Relaxed crystal structures

Li4MoO5 (P-1), relaxed in HSE06:
{"group": "P-1", "cell": {"a": 5.042, "b": 5.14, "c": 7.633, "alpha": 107.47, "beta": 102.3, "gamma": 102.02}, "sites": [["Li", "1a", 0, 0, 0], ["Li", "1f", 0.5, 0, 0.5], ["Li", "2i", 0.0831, 0.1867, 0.7071], ["Li", "2i", 0.1865, 0.3807, 0.3871], ["Li", "2i", 0.2806, 0.6116, 0.1008], ["Mo", "2i", 0.3989, 0.7664, 0.7833], ["O", "2i", 0.078, 0.6059, 0.8447], ["O", "2i", 0.1729, 0.8149, 0.5793], ["O", "2i", 0.2763, 0.0141, 0.2476], ["O", "2i", 0.3702, 0.1746, 0.9594], ["O", "2i", 0.4506, 0.4314, 0.664]]}

Li4TeO5 (I4/m), relaxed in HSE06:
{"group": "I4/m", "cell": {"a": 6.896, "c": 3.942}, "sites": [["Te", "2a", 0, 0, 0], ["O", "2b", 0, 0, 0.5], ["O", "8h", 0.2625, 0.0798, 0], ["Li", "8h", 0.1861, 0.376, 0]]}

Li4WO5 (I4/m), relaxed in HSE06:
{"group": "I4/m", "cell": {"a": 6.671, "c": 3.968}, "sites": [["W", "2a", 0, 0, 0], ["O", "2b", 0, 0, 0.5], ["O", "8h", 0.2696, 0.0839, 0], ["Li", "8h", 0.1853, 0.3917, 0]]}

Na4WO5 (P-1), relaxed in HSE06:
{"group": "P-1", "cell": {"a": 5.657, "b": 5.693, "c": 8.478, "alpha": 109.41, "beta": 101.24, "gamma": 102.38}, "sites": [["Na", "1a", 0, 0, 0], ["Na", "1f", 0.5, 0, 0.5], ["Na", "2i", 0.0897, 0.2003, 0.7107], ["Na", "2i", 0.199, 0.3944, 0.397], ["Na", "2i", 0.2918, 0.5848, 0.0962], ["W", "2i", 0.3964, 0.797, 0.7941], ["O", "2i", 0.1069, 0.6313, 0.8437], ["O", "2i", 0.1947, 0.8223, 0.6033], ["O", "2i", 0.3078, 0.021, 0.2412], ["O", "2i", 0.387, 0.1533, 0.9642], ["O", "2i", 0.445, 0.4794, 0.6867]]}

Tl4WO5 (P-1), relaxed in HSE06:
{"group": "P-1", "cell": {"a": 7.778, "b": 6.461, "c": 9.504, "alpha": 102.72, "beta": 111.76, "gamma": 105.09}, "sites": [["Tl", "1a", 0, 0, 0], ["Tl", "1f", 0.5, 0, 0.5], ["Tl", "2i", 0.1616, 0.1865, 0.7462], ["Tl", "2i", 0.1391, 0.4052, 0.3881], ["Tl", "2i", 0.2752, 0.638, 0.0991], ["W", "2i", 0.4039, 0.7969, 0.8152], ["O", "2i", 0.169, 0.6928, 0.8495], ["O", "2i", 0.2361, 0.8129, 0.6227], ["O", "2i", 0.3681, 0.0554, 0.2004], ["O", "2i", 0.4407, 0.141, 0.9432], ["O", "2i", 0.4029, 0.5129, 0.7506]]}
